Relaxed structures: Cs2TaBr4I2

In Cs2TaBr4I2, a fraction x of the Cs atoms was replaced by K. Every composition used one cell of 9 atoms with 2 of these sites, and the atoms and the lattice relaxed.

Cs2TaBr4I2 (I4/mmm), relaxed in LDA (GPAW):
{"group": "I4/mmm", "cell": {"a": 7.578, "c": 10.498}, "sites": [["Br", "8h", 0.2365, 0.2365, 0], ["Cs", "4d", 0, 0.5, 0.25], ["I", "4e", 0, 0, 0.2622], ["Ta", "2a", 0, 0, 0]]}

Cs2TaBr4I2 (I4/mmm), relaxed in TM (VASP):
{"group": "I4/mmm", "cell": {"a": 7.768, "c": 10.791}, "sites": [["Br", "8h", 0.2334, 0.2334, 0], ["Cs", "4d", 0, 0.5, 0.25], ["I", "4e", 0, 0, 0.2576], ["Ta", "2a", 0, 0, 0]]}

Cs2TaBr4I2 (I4/mmm), relaxed in vdW-DF2 (SIESTA):
{"group": "I4/mmm", "cell": {"a": 8.033, "c": 11.183}, "sites": [["Br", "8h", 0.2318, 0.2318, 0], ["Cs", "4d", 0, 0.5, 0.25], ["I", "4e", 0, 0, 0.2577], ["Ta", "2a", 0, 0, 0]]}

CsKTaBr4I2 (I-4m2), relaxed in PBEsol (VASP):
{"group": "I-4m2", "cell": {"a": 7.602, "c": 10.897}, "sites": [["Br", "8g", 0.237, 0.237, 0], ["Cs", "2c", 0, 0.5, 0.25], ["I", "4e", 0, 0, 0.2547], ["K", "2d", 0, 0.5, 0.75], ["Ta", "2a", 0, 0, 0]]}

CsKTaBr4I2 (I-4m2), relaxed in LDA (GPAW):
{"group": "I-4m2", "cell": {"a": 7.392, "c": 10.66}, "sites": [["Br", "8g", 0.2419, 0.2419, 0], ["Cs", "2c", 0, 0.5, 0.25], ["I", "4e", 0, 0, 0.2583], ["K", "2d", 0, 0.5, 0.75], ["Ta", "2a", 0, 0, 0]]}

CsKTaBr4I2 (I-4m2), relaxed in TM (VASP):
{"group": "I-4m2", "cell": {"a": 7.581, "c": 10.93}, "sites": [["Br", "8g", 0.2386, 0.2386, 0], ["Cs", "2c", 0, 0.5, 0.25], ["I", "4e", 0, 0, 0.2542], ["K", "2d", 0, 0.5, 0.75], ["Ta", "2a", 0, 0, 0]]}

CsKTaBr4I2 (I-4m2), relaxed in vdW-DF2 (SIESTA):
{"group": "I-4m2", "cell": {"a": 7.814, "c": 11.383}, "sites": [["Br", "8g", 0.2375, 0.2375, 0], ["Cs", "2c", 0, 0.5, 0.25], ["I", "4e", 0, 0, 0.2534], ["K", "2d", 0, 0.5, 0.75], ["Ta", "2a", 0, 0, 0]]}

K2TaBr4I2 (I4/mmm), unstable to distortion according to a learned potential, relaxed in r2SCAN (VASP):
{"group": "I4/mmm", "cell": {"a": 7.481, "c": 11.335}, "sites": [["Br", "8h", 0.2413, 0.2413, 0], ["I", "4e", 0, 0, 0.2474], ["K", "4d", 0, 0.5, 0.25], ["Ta", "2a", 0, 0, 0]]}

K2TaBr4I2 (I4/mmm), unstable to distortion according to a learned potential, relaxed in PBEsol (VASP):
{"group": "I4/mmm", "cell": {"a": 7.382, "c": 11.076}, "sites": [["Br", "8h", 0.2433, 0.2433, 0], ["I", "4e", 0, 0, 0.2509], ["K", "4d", 0, 0.5, 0.25], ["Ta", "2a", 0, 0, 0]]}

K2TaBr4I2 (I4/mmm), unstable to distortion according to a learned potential, relaxed in LDA (GPAW):
{"group": "I4/mmm", "cell": {"a": 7.164, "c": 10.887}, "sites": [["Br", "8h", 0.2485, 0.2485, 0], ["I", "4e", 0, 0, 0.2534], ["K", "4d", 0, 0.5, 0.25], ["Ta", "2a", 0, 0, 0]]}

K2TaBr4I2 (I4/mmm), unstable to distortion according to a learned potential, relaxed in TM (VASP):
{"group": "I4/mmm", "cell": {"a": 7.356, "c": 11.108}, "sites": [["Br", "8h", 0.2448, 0.2448, 0], ["I", "4e", 0, 0, 0.2504], ["K", "4d", 0, 0.5, 0.25], ["Ta", "2a", 0, 0, 0]]}

K2TaBr4I2 (I4/mmm), unstable to distortion according to a learned potential, relaxed in vdW-DF2 (SIESTA):
{"group": "I4/mmm", "cell": {"a": 7.545, "c": 11.645}, "sites": [["Br", "8h", 0.2444, 0.2444, 0], ["I", "4e", 0, 0, 0.2486], ["K", "4d", 0, 0.5, 0.25], ["Ta", "2a", 0, 0, 0]]}
